Relaxed surfaces of NiTiB2O6 (R-3)

Miller indices refer to the conventional cell with roughly a = 4.6 Å, c = 14.5 Å. A slab's termination, or an adsorbate's site, needn't be the most stable one. Unless it was free, the lattice is the bulk crystal's, which may come from another functional.

A (01-12) slab (12 B, 6 Ni, 36 O and 6 Ti atoms), relaxed in r2SCAN+U:
60
Lattice="5.5102 0 0 0 9.2752 0 0 0 27.3284" pbc="T T F"
O 4.401 1.135 8.646
O 4.401 5.773 8.646
B 4.381 4.463 8.991
B 4.381 9.1 8.991
O 5.495 3.635 9.174
O 5.495 8.273 9.174
O 3.22 3.813 9.367
O 3.221 8.45 9.367
Ti 4.345 2.31 10.074
Ti 4.345 6.948 10.074
Ni 1.56 4.618 10.206
Ni 1.56 9.256 10.206
O 2.581 1.673 10.795
O 2.581 6.311 10.795
O 5.356 0.825 10.993
O 5.356 5.463 10.993
O 4.779 3.284 11.828
O 4.779 7.922 11.828
B 4.767 0.014 11.94
B 2.037 2.306 11.898
B 4.767 4.652 11.94
B 2.037 6.944 11.899
O 2.02 3.682 11.959
O 2.02 8.32 11.959
O 1.51 1.579 12.94
O 1.51 6.216 12.94
O 4.13 0.637 12.991
O 4.13 5.274 12.991
Ti 2.41 0 13.664
Ni 5.166 2.319 13.664
Ti 2.41 4.638 13.664
Ni 5.166 6.956 13.664
O 0.691 4.001 14.337
O 0.691 8.639 14.337
O 3.311 3.059 14.388
O 3.311 7.697 14.389
O 2.801 0.955 15.369
B 2.784 2.331 15.43
B 0.054 4.623 15.389
O 2.801 5.593 15.369
B 2.784 6.969 15.43
B 0.054 9.261 15.389
O 0.042 1.353 15.501
O 0.042 5.991 15.501
O 4.975 3.813 16.336
O 4.975 8.45 16.336
O 2.24 2.965 16.533
O 2.24 7.602 16.533
Ni 3.261 0.02 17.122
Ni 3.261 4.657 17.122
Ti 0.476 2.327 17.255
Ti 0.476 6.965 17.255
O 1.601 0.825 17.961
O 1.6 5.462 17.961
O 4.836 1.002 18.155
O 4.836 5.64 18.154
B 0.44 0.175 18.337
B 0.44 4.812 18.337
O 0.419 3.503 18.682
O 0.42 8.14 18.682

A (10-14) slab (16 B, 8 Ni, 48 O and 8 Ti atoms), relaxed in r2SCAN+U:
80
Lattice="8.566 0 0 3.5445 7.7983 0 0 0 24.4459" pbc="T T F"
O 1.799 1.956 7.409
O 7.854 5.856 7.409
O 5.75 2.667 7.47
O 3.239 6.566 7.47
O 3.814 0.815 8.075
O 7.72 1.03 8.067
B 2.942 1.939 8.066
B 6.017 3.818 8.147
O 9.87 4.714 8.075
O 5.21 4.929 8.067
B 8.998 5.838 8.066
B 12.072 7.718 8.147
Ni 8.862 2.851 8.241
Ni 6.351 6.75 8.241
Ti 5.723 1.019 8.351
Ti 3.213 4.918 8.351
O 3.364 3.038 8.864
O 9.419 6.937 8.864
O 7.105 3.8 9.038
O 4.595 7.699 9.038
O 5.655 1.656 10.099
O 3.144 5.555 10.099
O 9.434 2.431 10.166
O 6.923 6.33 10.166
Ti 0.972 0.597 10.83
Ti 7.028 4.497 10.83
O 7.555 0.466 10.885
O 2.929 0.761 10.854
B 6.792 1.598 10.909
Ni 3.943 2.58 10.858
B 9.769 3.53 10.927
O 5.044 4.365 10.885
O 8.984 4.66 10.854
B 4.281 5.498 10.909
Ni 9.998 6.479 10.858
B 7.258 7.429 10.927
O 7.119 2.689 11.657
O 2.306 3.496 11.734
O 4.608 6.589 11.657
O 8.361 7.395 11.734
O 0.87 1.307 12.711
O 6.925 5.206 12.711
O 4.623 2.114 12.789
O 10.679 6.013 12.789
B 1.973 1.273 13.519
B 4.95 3.205 13.537
B 8.028 5.172 13.519
B 11.005 7.104 13.537
O 2.758 0.143 13.592
Ti 4.714 0.306 13.616
O 6.698 0.438 13.561
Ni 7.799 2.223 13.588
O 8.813 4.042 13.592
Ti 2.204 4.206 13.616
O 4.187 4.337 13.561
Ni 5.288 6.123 13.588
O 2.308 2.372 14.28
O 6.087 3.147 14.347
O 8.364 6.272 14.28
O 3.576 7.046 14.347
O 4.637 1.003 15.408
O 10.692 4.902 15.408
O 8.378 1.765 15.582
O 5.867 5.664 15.582
Ti 6.019 3.784 16.095
Ti 3.508 7.683 16.095
Ni 2.88 1.952 16.205
Ni 8.935 5.851 16.205
B 5.725 0.985 16.299
B 3.214 4.884 16.299
O 1.872 0.089 16.371
B 8.8 2.864 16.38
O 4.022 3.773 16.379
O 7.928 3.988 16.371
B 6.289 6.763 16.38
O 10.077 7.672 16.379
O 5.992 2.136 16.976
O 1.377 2.847 17.037
O 3.481 6.035 16.976
O 7.432 6.746 17.037

A (0001) slab (12 B, 6 Ni, 36 O and 6 Ti atoms), relaxed in r2SCAN+U:
60
Lattice="4.6376 0 0 0 8.0326 0 0 0 29.1477" pbc="T T F"
Ni 2.326 4.008 7.9
O 3.289 2.533 8.513
O 0.545 3.914 8.455
O 3.133 5.584 8.474
O 0.816 1.57 8.634
B 0.018 2.637 8.56
O 0.979 6.508 8.589
B 2.32 6.712 8.554
O 2.893 7.92 8.641
Ti 2.284 1.236 9.74
Ti 0.042 5.46 9.783
B 4.621 0.021 10.95
O 3.896 1.172 10.938
O 1.688 2.803 10.919
B 2.338 3.998 10.927
O 3.71 4.073 10.866
O 1.602 5.177 10.902
O 3.98 6.82 10.935
O 1.357 0.035 10.962
Ni 0.007 2.685 12.138
Ni 2.312 6.689 12.192
O 3.058 0.179 13.412
O 0.945 1.281 13.413
B 2.319 1.343 13.401
O 2.958 2.562 13.412
O 0.742 4.194 13.403
O 3.263 5.289 13.4
B 0 5.35 13.401
O 0.631 6.574 13.405
Ti 0 0 14.574
Ti 2.319 4.016 14.574
O 4.007 1.459 15.744
B 0.001 2.682 15.747
O 1.375 2.743 15.748
O 3.896 3.838 15.745
O 1.68 5.47 15.736
B 2.318 6.689 15.747
O 3.693 6.751 15.735
O 1.58 7.853 15.737
Ni 2.326 1.343 16.957
Ni 4.631 5.348 17.01
O 0.658 1.212 18.213
O 3.036 2.855 18.246
B 2.3 4.034 18.221
O 2.95 5.229 18.229
O 0.742 6.86 18.211
B 0.017 8.012 18.199
O 3.281 7.998 18.187
O 0.928 3.959 18.283
Ti 4.596 2.573 19.365
Ti 2.353 6.796 19.408
O 1.745 0.113 20.507
O 3.822 6.462 20.515
B 2.319 1.321 20.595
O 3.659 1.525 20.56
B 4.62 5.396 20.589
O 1.349 5.499 20.636
O 1.505 2.448 20.674
O 4.093 4.118 20.694
Ni 2.312 4.024 21.249

A (11-26) slab (28 B, 14 Ni, 84 O and 14 Ti atoms), relaxed in r2SCAN+U:
140
Lattice="8.0326 0 0 -2.6775 13.3717 0 0 0 28.3204" pbc="T T F"
O 5.27 1.215 8.599
O -0.085 7.901 8.599
B 6.271 0.281 8.79
B 0.916 6.967 8.789
O 0.311 5.707 8.907
O 2.989 12.393 8.907
O 7.549 0.677 9.008
O 2.776 1.17 8.971
O 2.194 7.363 9.008
O 5.454 7.855 8.971
O 5.312 5.044 9.312
Ti 6.622 6.46 9.312
O -0.043 11.73 9.312
Ti 1.266 13.146 9.312
Ni 5.297 3.003 9.359
Ni -0.058 9.689 9.359
O 2.954 4.728 9.52
O 5.631 11.414 9.52
B 2.658 2.125 9.934
B 4.019 5.398 9.872
B 5.335 8.81 9.934
B -1.336 12.083 9.872
O 1.421 2.554 10.344
O 4.099 9.239 10.344
O 3.812 2.536 10.599
O 6.787 2.779 10.636
O -1.543 9.222 10.599
O 1.432 9.464 10.636
Ti 0.067 1.185 10.707
Ti 2.745 7.871 10.707
Ni 1.433 4.607 10.758
O 4.041 6.427 10.84
Ni 4.11 11.293 10.758
O -1.314 13.113 10.84
O -1.141 6.559 11.147
O 1.537 13.244 11.147
O 1.239 6.617 11.27
O 3.916 13.303 11.27
B 5.4 0.379 11.716
B 6.719 3.694 11.664
B 0.045 7.065 11.716
B 1.364 10.38 11.664
O 5.479 4.122 12.104
O 0.124 10.807 12.104
O -0.159 4.213 12.196
O 2.518 10.899 12.196
O 2.736 4.327 12.38
O 5.414 11.013 12.38
Ti 3.992 2.843 12.511
Ni 5.34 6.173 12.503
Ti -1.363 9.529 12.511
Ni -0.015 12.859 12.503
O 5.294 1.36 12.655
O 0.168 1.483 12.722
O -0.061 8.046 12.655
O 2.845 8.169 12.722
O 2.546 1.555 12.825
O 5.224 8.241 12.825
B 1.311 1.988 13.275
B 3.989 8.674 13.275
B 2.672 5.293 13.354
B 5.349 11.979 13.354
O 1.461 5.718 13.841
O 4.139 12.404 13.841
O 3.842 5.803 13.87
O -1.513 12.489 13.87
O 6.766 5.956 14.041
O 1.411 12.642 14.041
Ni 6.694 1.104 14.16
Ti 0 4.447 14.16
Ni 1.339 7.79 14.16
Ti 2.678 11.133 14.16
O 1.266 2.938 14.279
O 3.944 9.624 14.279
O 4.19 3.091 14.45
O 6.571 3.176 14.479
O -1.165 9.777 14.45
O 1.216 9.862 14.479
B 4.044 0.22 15.046
B 5.361 3.601 14.966
B -1.311 6.906 15.046
B 0.006 10.287 14.966
O 2.809 0.653 15.495
O 5.486 7.339 15.495
O 5.187 0.726 15.598
O -0.168 7.412 15.598
O 0.061 0.849 15.665
O 2.739 7.534 15.665
Ni 2.693 2.722 15.817
Ti 4.041 6.052 15.809
Ni 5.371 9.408 15.817
Ti -1.314 12.738 15.809
O 5.296 4.568 15.94
O -0.059 11.254 15.94
O 0.159 4.681 16.124
O 2.837 11.367 16.124
O 2.553 4.773 16.217
O 5.231 11.459 16.217
B -0.045 1.83 16.604
B 2.633 8.516 16.604
B 1.313 5.2 16.657
B 3.991 11.886 16.657
O 1.439 8.963 17.05
O 6.794 2.277 17.05
O 1.141 2.336 17.174
O 3.818 9.022 17.173
O 3.992 2.468 17.48
O -1.363 9.153 17.48
Ti 5.288 1.023 17.613
Ni 6.6 4.287 17.562
Ti -0.067 7.709 17.613
Ni 1.245 10.973 17.563
O 1.245 6.116 17.684
O 4.22 6.359 17.721
O 3.923 12.802 17.684
O -1.135 13.044 17.721
O 6.612 6.341 17.977
O 1.257 13.027 17.977
B 2.698 0.084 18.386
B 4.013 3.497 18.448
B 5.375 6.77 18.386
B -1.342 10.183 18.448
O 5.079 4.166 18.8
O -0.276 10.852 18.801
Ti 1.411 2.434 19.009
O 2.72 3.85 19.008
Ni 2.735 5.891 18.961
Ti 4.089 9.12 19.008
O 5.398 10.536 19.008
Ni 5.413 12.577 18.961
O 2.579 1.039 19.35
O 5.839 1.531 19.312
O 5.256 7.725 19.349
O 0.483 8.217 19.312
O -0.311 3.188 19.413
O 2.366 9.873 19.413
B 7.116 1.927 19.531
B 1.761 8.613 19.531
O 0.085 0.994 19.721
O 2.762 7.68 19.721
